Relaxed surfaces of Zr8O4C5 (C2/m)

Miller indices refer to the conventional cell with roughly a = 17.0 Å, b = 3.3 Å, c = 9.8 Å, beta = 124.9°. A slab's termination, or an adsorbate's site, needn't be the most stable one. Unless it was free, the lattice is the bulk crystal's, which may come from another functional.

A (20-1) slab (10 C, 8 O and 16 Zr atoms), relaxed in r2SCAN:
34
Lattice="3.2878 0 0 1.6439 8.5329 0 0 0 29.9052" pbc="T T F"
O 3.288 4.805 7.607
Zr 1.644 6.101 7.957
C 3.288 7.747 8.28
Zr 3.288 0.634 8.832
O 1.644 2.295 9.174
Zr 3.288 3.925 9.595
C 1.644 5.432 10.059
Zr 3.288 7.057 10.556
C 3.288 0.09 10.973
Zr 1.644 1.664 11.441
C 3.288 3.324 11.837
Zr 1.644 4.803 12.318
O 3.288 6.42 12.76
Zr 1.644 8.019 13.256
C 1.644 1.014 13.638
Zr 3.288 2.62 14.046
O 1.644 4.09 14.438
O 1.643 7.599 15.467
Zr 1.644 0.536 15.86
C 3.288 2.143 16.267
Zr 1.644 3.671 16.649
O 3.288 5.27 17.146
Zr 1.644 6.887 17.588
C 3.288 8.366 18.068
Zr 3.288 1.493 18.464
C 1.644 3.067 18.932
Zr 3.288 4.632 19.349
C 1.644 6.258 19.846
Zr 3.288 7.765 20.311
O 3.288 0.862 20.731
Zr 1.644 2.523 21.074
C 3.288 3.942 21.625
Zr 1.644 5.588 21.948
O 3.288 6.885 22.298

A (30-2) slab (25 C, 20 O and 40 Zr atoms), relaxed in r2SCAN:
85
Lattice="3.2878 0 0 0 29.6117 0 0 0 24.3055" pbc="T T F"
C 1.644 5.07 7.426
O 1.644 2.052 7.543
Zr 0 3.363 7.547
O 1.644 8.298 7.464
Zr 0 6.574 7.591
Zr 0 10.019 7.635
C 1.644 11.536 7.569
Zr 0 13.227 7.622
C 1.644 14.815 7.585
Zr 0 16.463 7.637
C 1.644 18.211 7.59
O 1.644 21.347 7.578
O 1.644 27.484 7.641
C 1.644 24.44 7.673
Zr 0 26.152 7.678
Zr 0 19.707 7.823
Zr 0 22.935 7.932
Zr 1.644 1.672 9.713
C 0 3.266 9.737
Zr 1.644 4.974 9.793
C 0 6.605 9.794
C 0 9.971 9.801
O 0 13.181 9.783
C 0 26.314 9.837
Zr 1.644 27.91 9.789
O 0 29.6 9.773
Zr 1.644 8.241 9.86
Zr 1.644 11.515 9.945
Zr 1.644 14.864 9.944
C 0 16.413 9.87
Zr 1.644 18.02 9.931
O 0 19.609 9.851
O 0 23.108 9.95
Zr 1.644 24.7 10.012
C 1.644 1.706 12.006
Zr 0 3.264 12.048
O 1.644 4.937 12.081
Zr 0 6.613 12.128
C 1.644 8.177 12.132
Zr 0 9.831 12.127
O 1.644 11.404 12.131
Zr 0 29.606 12.132
O 1.644 14.944 12.174
Zr 0 16.517 12.179
C 1.644 18.171 12.174
Zr 0 19.736 12.177
O 1.644 21.412 12.224
Zr 0 26.354 12.174
C 1.644 27.98 12.153
Zr 0 23.085 12.257
C 1.644 24.642 12.299
Zr 1.644 1.649 14.294
O 0 3.241 14.355
Zr 1.644 8.328 14.374
C 0 9.936 14.436
Zr 1.644 11.485 14.362
Zr 1.644 14.833 14.361
Zr 1.644 18.108 14.446
C 0 0.035 14.469
O 0 6.74 14.455
O 0 13.168 14.522
C 0 16.378 14.505
C 0 19.743 14.512
Zr 1.644 21.375 14.513
O 0 26.361 14.533
Zr 1.644 28.05 14.517
C 0 23.082 14.569
Zr 1.644 24.677 14.592
Zr 0 3.413 16.374
Zr 0 6.642 16.482
Zr 0 0.197 16.628
C 1.644 1.908 16.633
O 1.644 5.002 16.727
C 1.644 8.138 16.715
Zr 0 9.886 16.669
C 1.644 11.534 16.721
Zr 0 13.121 16.684
C 1.644 14.812 16.736
Zr 0 16.329 16.671
Zr 0 19.774 16.715
O 1.644 28.477 16.664
O 1.644 18.051 16.841
Zr 0 22.986 16.758
O 1.644 24.297 16.762
C 1.644 21.279 16.88

A (311) slab (25 C, 20 O and 40 Zr atoms), relaxed in r2SCAN:
85
Lattice="9.8109 0 0 3.1375 9.7896 0 0 0 24.5496" pbc="T T F"
O 4.666 5.077 7.36
C 1.667 1.73 7.591
C 8.02 8.138 7.568
C 11.315 8.204 7.573
Zr 6.568 0.006 7.695
O 8.273 1.55 7.678
Zr 9.819 3.249 7.732
C 1.6 4.871 7.672
Zr 3.141 6.574 7.67
Zr 9.698 6.563 7.733
C 4.822 8.11 7.692
Zr 3.178 9.786 7.735
Zr 6.413 9.78 7.733
O 4.794 1.624 7.761
Zr 3.269 3.375 7.762
O 8.148 4.986 7.767
Zr 6.353 6.495 7.76
O 3.102 6.612 9.749
O 3.272 3.298 9.847
O 6.448 6.499 9.848
C 3.274 0.01 9.913
C 6.538 0.049 9.87
C 9.79 3.312 9.897
C 9.728 6.516 9.948
Zr 11.305 8.2 9.943
Zr 1.619 1.616 10.003
Zr 8.203 1.622 9.984
Zr 4.965 1.668 9.973
Zr 8.111 4.835 9.997
Zr 11.379 4.972 9.984
Zr 4.755 8.164 9.997
Zr 8.089 8.179 9.976
C 3.164 9.758 9.957
O 6.596 3.192 10.068
Zr 6.521 0.03 12.234
C 4.893 1.69 12.246
Zr 9.756 6.587 12.225
O 11.267 8.237 12.168
Zr 12.915 9.767 12.244
Zr 3.31 0.03 12.258
C 1.631 1.641 12.275
C 8.18 1.592 12.304
Zr 3.297 3.303 12.306
Zr 6.552 3.251 12.316
Zr 9.763 3.251 12.292
O 1.61 4.937 12.272
C 8.13 4.932 12.251
Zr 6.456 6.484 12.325
O 4.791 8.134 12.278
C 8.081 8.139 12.299
O 4.944 4.834 12.381
O 6.478 0.09 14.482
Zr 1.644 1.665 14.547
Zr 8.109 1.614 14.576
Zr 4.871 1.659 14.565
C 3.237 3.313 14.593
C 9.8 3.271 14.637
Zr 1.646 4.906 14.553
Zr 4.906 4.87 14.606
Zr 8.123 4.892 14.574
C 6.483 6.555 14.602
Zr 4.832 8.098 14.566
Zr 8.1 8.235 14.552
C 6.535 3.232 14.679
O 9.763 6.571 14.702
C 6.421 9.759 14.653
O 12.939 9.773 14.703
O 3.298 6.459 14.8
Zr 3.255 0.033 16.817
O 8.279 1.658 16.789
Zr 3.222 3.285 16.815
Zr 9.798 3.291 16.817
Zr 6.513 6.508 16.817
Zr 9.858 6.576 16.79
O 8.063 8.085 16.783
Zr 3.131 9.695 16.788
O 4.801 1.731 16.871
Zr 6.506 3.275 16.855
C 11.39 4.96 16.857
Zr 3.26 6.497 16.879
C 4.801 8.199 16.878
C 1.596 1.552 16.958
C 4.896 4.866 16.977
C 8.191 4.933 16.982
O 11.545 7.993 17.189

A (20-1) slab with H added as an adsorbate (20 C, 1 H, 16 O and 32 Zr atoms), relaxed in r2SCAN with the first 34 atoms held:
69
Lattice="6.5755 0 0 1.6439 8.5329 0 0 0 29.9052" pbc="T T F"
O 3.288 4.805 6.357
O 6.575 4.805 6.357
Zr 1.644 6.101 6.707
Zr 4.932 6.101 6.707
C 3.288 7.747 7.03
C 6.576 7.747 7.03
Zr 3.288 0.634 7.582
Zr 6.575 0.634 7.582
O 1.644 2.295 7.924
O 4.931 2.295 7.924
Zr 3.288 3.925 8.345
Zr 6.576 3.925 8.345
C 1.644 5.432 8.809
C 4.932 5.432 8.809
Zr 3.288 7.057 9.306
Zr 6.576 7.057 9.306
C 3.288 0.09 9.723
C 6.575 0.09 9.723
Zr 1.644 1.664 10.191
Zr 4.932 1.664 10.191
C 3.288 3.324 10.587
C 6.576 3.324 10.587
Zr 1.644 4.803 11.068
Zr 4.931 4.803 11.068
O 3.288 6.42 11.51
O 6.576 6.42 11.51
Zr 1.644 8.019 12.006
Zr 4.932 8.019 12.006
C 1.644 1.014 12.388
C 4.932 1.014 12.388
Zr 3.288 2.62 12.796
Zr 6.575 2.62 12.796
O 1.644 4.09 13.188
O 4.932 4.09 13.188
O 1.644 7.596 14.214
O 4.928 7.597 14.212
Zr 1.642 0.534 14.608
Zr 4.931 0.532 14.609
C 3.287 2.142 15.013
C 6.575 2.142 15.007
Zr 1.644 3.666 15.41
Zr 4.928 3.667 15.41
O 3.286 5.28 15.899
O 6.576 5.279 15.888
Zr 1.644 6.875 16.333
Zr 4.929 6.874 16.332
C 3.289 8.365 16.813
C 6.575 8.368 16.803
Zr 3.286 1.491 17.208
Zr 6.573 1.496 17.204
C 1.64 3.062 17.675
C 4.93 3.062 17.674
Zr 3.289 4.634 18.12
Zr 6.575 4.635 18.095
C 1.641 6.252 18.589
C 4.928 6.251 18.589
Zr 6.568 7.78 19.021
Zr 3.29 7.767 19.051
O 3.284 0.842 19.473
O 6.576 0.861 19.494
Zr 1.605 2.481 19.789
Zr 4.967 2.48 19.789
C 3.286 3.893 20.437
C 6.575 3.944 20.381
Zr 1.605 5.614 20.678
Zr 4.966 5.614 20.681
O 6.574 6.901 21.043
O 3.287 6.872 21.055
H 3.291 4.143 21.542

A (20-1) slab with H added as an adsorbate (20 C, 1 H, 16 O and 32 Zr atoms), relaxed in r2SCAN with the first 34 atoms held:
69
Lattice="6.5755 0 0 1.6439 8.5329 0 0 0 29.9052" pbc="T T F"
O 3.288 4.805 6.357
O 6.575 4.805 6.357
Zr 1.644 6.101 6.707
Zr 4.932 6.101 6.707
C 3.288 7.747 7.03
C 6.576 7.747 7.03
Zr 3.288 0.634 7.582
Zr 6.575 0.634 7.582
O 1.644 2.295 7.924
O 4.931 2.295 7.924
Zr 3.288 3.925 8.345
Zr 6.576 3.925 8.345
C 1.644 5.432 8.809
C 4.932 5.432 8.809
Zr 3.288 7.057 9.306
Zr 6.576 7.057 9.306
C 3.288 0.09 9.723
C 6.575 0.09 9.723
Zr 1.644 1.664 10.191
Zr 4.932 1.664 10.191
C 3.288 3.324 10.587
C 6.576 3.324 10.587
Zr 1.644 4.803 11.068
Zr 4.931 4.803 11.068
O 3.288 6.42 11.51
O 6.576 6.42 11.51
Zr 1.644 8.019 12.006
Zr 4.932 8.019 12.006
C 1.644 1.014 12.388
C 4.932 1.014 12.388
Zr 3.288 2.62 12.796
Zr 6.575 2.62 12.796
O 1.644 4.09 13.188
O 4.932 4.09 13.188
O 1.645 7.598 14.23
O 4.928 7.597 14.231
Zr 1.644 0.538 14.609
Zr 4.931 0.532 14.604
C 3.29 2.145 15.013
C 6.573 2.144 15.013
Zr 1.643 3.669 15.391
Zr 4.932 3.675 15.393
O 3.291 5.276 15.919
O 6.575 5.27 15.918
Zr 1.654 6.893 16.365
Zr 4.92 6.895 16.364
C 6.576 8.356 16.808
C 3.288 8.363 16.858
Zr 3.282 1.501 17.214
Zr 6.579 1.498 17.212
C 1.643 3.064 17.694
C 4.932 3.079 17.673
Zr 3.28 4.627 18.114
Zr 6.585 4.615 18.102
C 1.662 6.269 18.632
C 4.911 6.271 18.63
Zr 6.576 7.755 19.072
Zr 3.287 7.845 19.227
O 3.456 0.86 19.348
O 6.406 0.858 19.344
Zr 4.931 2.507 19.809
Zr 1.647 2.47 19.917
C 3.282 3.905 20.374
C 6.582 3.913 20.385
Zr 1.638 5.554 20.724
Zr 4.938 5.559 20.718
H 1.64 0.727 20.884
O 6.574 6.846 21.047
O 3.29 6.768 21.112
